Relaxed structures: Fd-3m HfW2(100) on P-1 HfZrO4(001) [baddeleyite (001)]

1 cell of HfW2(100) on 1 of HfZrO4(001), with [01-1] along [100]; the film is strained by −2.8% and −4.2% in the plane and +3.4% along its normal. The learned potential PET-MAD placed the film on the substrate, for up to three pairs of terminations. DFT then relaxed up to 6 Å on each side of the interface, with the rest of the substrate held and the rest of the film rigid, and the same atoms of each slab alone.

The interface (15 Hf, 32 O, 14 W and 8 Zr atoms), relaxed in r2SCAN+rVV10:
69
Lattice="5.1182 0 0 0.0125 5.1936 0 0 0 48" pbc="T T F"
O 2.811 3.72 7.008
O 5.106 1.075 7.35
Zr 1.569 5.01 7.904
Hf 3.939 2.479 8.185
O 0.357 3.677 8.666
O 2.361 1.356 9.073
O 2.75 3.999 9.578
O 4.689 1.725 10.114
Hf 1.266 2.856 10.489
Zr 3.507 0.26 10.87
O 0.067 4.308 11.234
O 1.918 1.36 11.83
O 2.393 3.861 12.14
O 4.216 0.894 12.826
Zr 0.838 4.999 13.101
Hf 3.048 2.41 13.529
O 4.775 3.48 13.806
O 1.483 1.296 14.509
O 1.979 3.943 14.725
O 3.805 1.758 15.429
Hf 0.415 2.828 15.706
Zr 2.624 0.239 16.134
O 4.364 4.344 16.409
O 1.045 1.368 17.121
O 1.555 3.859 17.337
O 3.354 0.883 18.05
Zr 5.094 4.988 18.325
Hf 2.185 2.399 18.753
O 3.913 3.469 19.03
O 0.621 1.284 19.733
O 1.117 3.932 19.949
O 2.943 1.747 20.653
Hf 4.67 2.817 20.93
Zr 1.762 0.228 21.358
O 3.502 4.333 21.633
O 0.19 1.353 22.331
O 0.694 3.851 22.577
O 2.474 0.828 23.308
Zr 4.225 4.958 23.565
Hf 1.331 2.387 23.955
O 3.103 3.389 24.201
O 4.914 1.244 24.917
O 0.298 3.887 25.244
O 2.059 1.815 25.915
Hf 3.828 2.735 26.155
Zr 1.04 0.179 26.52
O 2.876 4.507 26.659
O 4.625 1.289 27.455
Hf 3.592 4.945 28.563
W 4.896 2.444 29.17
W 2.23 2.417 29.437
Hf 1.073 5.045 30.404
W 3.64 1.167 31.289
W 3.628 3.74 31.311
Hf 1.081 2.451 32.274
W 4.919 5.047 33.242
W 2.365 5.052 33.271
Hf 3.64 2.455 34.239
W 1.078 1.157 35.215
W 1.084 3.753 35.216
Hf 3.647 5.052 36.209
W 2.358 2.454 37.169
W 4.922 2.454 37.169
Hf 1.09 5.053 38.16
W 3.638 1.16 39.13
W 3.648 3.753 39.125
Hf 1.084 2.461 40.056
W 2.291 5.055 40.946
W 5.011 5.06 40.949

The strained slab of Fd-3m HfW2(100) alone (7 Hf and 14 W atoms), relaxed in r2SCAN+rVV10:
21
Lattice="5.1182 0 0 0.0125 5.1936 0 0 0 25.6" pbc="T T F"
Hf 3.603 5.053 6.623
W 2.304 2.457 7.322
W 4.889 2.454 7.322
Hf 1.044 5.053 8.39
W 3.593 1.165 9.315
W 3.599 3.746 9.314
Hf 1.037 2.456 10.289
W 2.327 5.052 11.273
W 4.878 5.052 11.273
Hf 3.596 2.456 12.252
W 1.034 1.157 13.228
W 1.04 3.754 13.229
Hf 3.603 5.053 14.222
W 2.314 2.455 15.182
W 4.878 2.455 15.182
Hf 1.046 5.054 16.173
W 3.594 1.161 17.143
W 3.604 3.753 17.138
Hf 1.04 2.462 18.069
W 2.247 5.056 18.959
W 4.967 5.06 18.962

The interface (15 Hf, 32 O, 14 W and 8 Zr atoms), relaxed in r2SCAN+rVV10:
69
Lattice="5.1182 0 0 0.0125 5.1936 0 0 0 48" pbc="T T F"
O 3.239 4.133 6.997
O 0.469 1.612 7.317
Hf 2.005 2.866 7.921
Zr 4.379 0.219 8.126
O 0.769 4.178 8.661
O 2.803 1.336 9.057
O 3.156 3.843 9.58
O 5.11 0.973 10.097
Zr 1.675 5.004 10.49
Hf 3.931 2.415 10.873
O 0.477 3.546 11.237
O 2.356 1.329 11.824
O 2.816 3.974 12.14
O 4.668 1.769 12.812
Hf 1.277 2.839 13.089
Zr 3.487 0.25 13.517
O 0.108 4.355 13.792
O 1.907 1.379 14.504
O 2.418 3.871 14.72
O 4.216 0.894 15.432
Zr 0.838 4.999 15.707
Hf 3.048 2.41 16.135
O 4.775 3.48 16.412
O 1.483 1.296 17.116
O 1.979 3.943 17.332
O 3.805 1.758 18.035
Hf 0.415 2.828 18.313
Zr 2.624 0.239 18.74
O 4.364 4.344 19.016
O 1.045 1.368 19.728
O 1.555 3.859 19.944
O 3.354 0.883 20.656
Zr 5.094 4.988 20.931
Hf 2.185 2.399 21.359
O 3.913 3.469 21.636
O 0.627 1.28 22.326
O 1.116 3.932 22.573
O 2.928 1.784 23.288
Hf 4.657 2.84 23.554
Zr 1.772 0.227 23.949
O 3.547 4.395 24.201
O 0.227 1.394 24.917
O 0.735 3.894 25.251
O 2.479 0.819 25.908
Zr 4.263 5.071 26.178
Hf 1.459 2.428 26.519
O 3.264 3.297 26.682
O 5.081 1.343 27.47
Hf 3.998 2.854 28.569
W 0.195 0.161 29.184
W 2.648 0.201 29.454
Hf 1.483 2.756 30.422
W 4.06 1.44 31.305
W 4.049 4.059 31.325
Hf 1.495 0.155 32.29
W 2.78 2.748 33.288
W 0.215 2.752 33.259
Hf 4.054 0.152 34.255
W 1.498 1.449 35.232
W 1.506 4.047 35.231
Hf 4.062 2.748 36.224
W 0.218 0.15 37.185
W 2.773 0.151 37.185
Hf 1.504 2.75 38.176
W 4.062 1.449 39.141
W 4.065 4.05 39.146
Hf 1.499 0.157 40.072
W 0.307 2.756 40.965
W 2.706 2.752 40.962

The slab of P-1 HfZrO4(001) [baddeleyite (001)] alone (8 Hf, 32 O and 8 Zr atoms), relaxed in r2SCAN+rVV10:
48
Lattice="5.1182 0 0 0.0125 5.1936 0 0 0 33.6" pbc="T T F"
O 3.239 4.133 6.574
O 0.469 1.612 6.894
Hf 2.005 2.866 7.498
Zr 4.379 0.219 7.702
O 0.769 4.178 8.238
O 2.803 1.336 8.634
O 3.156 3.843 9.156
O 5.11 0.973 9.674
Zr 1.675 5.004 10.067
Hf 3.931 2.415 10.45
O 0.477 3.546 10.814
O 2.356 1.329 11.4
O 2.816 3.974 11.717
O 4.668 1.769 12.389
Hf 1.277 2.839 12.666
Zr 3.487 0.25 13.094
O 0.108 4.355 13.369
O 1.907 1.379 14.081
O 2.418 3.871 14.297
O 4.216 0.894 15.009
Zr 0.838 4.999 15.284
Hf 3.048 2.41 15.712
O 4.775 3.48 15.989
O 1.483 1.296 16.693
O 1.979 3.943 16.909
O 3.805 1.758 17.612
Hf 0.415 2.828 17.89
Zr 2.624 0.239 18.317
O 4.364 4.344 18.593
O 1.045 1.368 19.305
O 1.555 3.859 19.521
O 3.354 0.883 20.233
Zr 5.094 4.988 20.508
Hf 2.185 2.399 20.936
O 3.913 3.469 21.213
O 0.643 1.265 21.891
O 1.111 3.912 22.199
O 2.982 1.701 22.795
Hf 4.644 2.828 23.146
Zr 1.782 0.235 23.538
O 3.481 4.287 23.911
O 0.305 1.412 24.454
O 0.672 3.918 24.96
O 2.685 1.062 25.37
Zr 4.205 5.03 25.891
Hf 1.447 2.369 26.099
O 3.008 3.624 26.675
O 0.221 1.112 27.027

The interface (15 Hf, 32 O, 14 W and 8 Zr atoms), relaxed in r2SCAN+rVV10:
69
Lattice="5.1182 0 0 0.0125 5.1936 0 0 0 48" pbc="T T F"
O 3.239 4.133 6.914
O 0.469 1.612 7.234
Hf 2.005 2.866 7.838
Zr 4.379 0.219 8.043
O 0.769 4.178 8.578
O 2.803 1.336 8.974
O 3.156 3.843 9.496
O 5.11 0.973 10.014
Zr 1.675 5.004 10.407
Hf 3.931 2.415 10.79
O 0.477 3.546 11.154
O 2.356 1.329 11.741
O 2.816 3.974 12.057
O 4.668 1.769 12.729
Hf 1.277 2.839 13.006
Zr 3.487 0.25 13.433
O 0.108 4.355 13.709
O 1.907 1.379 14.421
O 2.418 3.871 14.637
O 4.216 0.894 15.349
Zr 0.838 4.999 15.624
Hf 3.048 2.41 16.052
O 4.775 3.48 16.329
O 1.483 1.296 17.033
O 1.979 3.943 17.249
O 3.805 1.758 17.952
Hf 0.415 2.828 18.23
Zr 2.624 0.239 18.657
O 4.364 4.344 18.933
O 1.045 1.368 19.645
O 1.555 3.859 19.861
O 3.354 0.883 20.573
Zr 5.094 4.988 20.848
Hf 2.185 2.399 21.276
O 3.913 3.469 21.553
O 0.635 1.272 22.241
O 1.12 3.923 22.486
O 2.955 1.724 23.18
Hf 4.653 2.827 23.457
Zr 1.796 0.199 23.883
O 3.466 4.255 24.256
O 0.203 1.349 24.815
O 0.687 3.899 25.105
O 2.533 0.866 25.841
Zr 4.302 5.085 26.216
Hf 1.374 2.413 26.314
O 3.039 3.525 26.943
O 5.007 1.49 27.44
W 4.629 3.314 28.55
W 1.996 3.703 28.73
Hf 0.644 0.924 29.499
W 3.225 2.262 30.564
W 3.286 4.853 30.569
Hf 0.684 3.546 31.553
W 1.959 0.964 32.525
W 4.524 0.95 32.509
Hf 3.254 3.558 33.504
W 0.689 2.253 34.486
W 0.694 4.85 34.487
Hf 3.244 0.955 35.463
W 1.971 3.551 36.44
W 4.53 3.55 36.438
Hf 0.686 0.956 37.414
W 3.249 2.25 38.395
W 3.256 4.855 38.392
Hf 0.694 3.553 39.319
W 1.962 0.958 40.356
W 4.536 0.961 40.356
Hf 3.253 3.559 41.078

The strained slab of Fd-3m HfW2(100) alone (7 Hf and 14 W atoms), relaxed in r2SCAN+rVV10:
21
Lattice="5.1182 0 0 0.0125 5.1936 0 0 0 25.6" pbc="T T F"
W 1.844 3.465 6.612
W 4.54 3.472 6.609
Hf 0.628 0.872 7.51
W 3.191 2.164 8.435
W 3.196 4.771 8.435
Hf 0.634 3.468 9.443
W 1.909 0.871 10.407
W 4.466 0.871 10.407
Hf 3.193 3.467 11.384
W 0.631 2.169 12.371
W 0.636 4.765 12.372
Hf 3.187 0.87 13.348
W 1.913 3.467 14.324
W 4.473 3.466 14.323
Hf 0.629 0.872 15.299
W 3.191 2.165 16.28
W 3.198 4.771 16.277
Hf 0.636 3.469 17.203
W 1.905 0.873 18.241
W 4.478 0.876 18.241
Hf 3.195 3.474 18.962
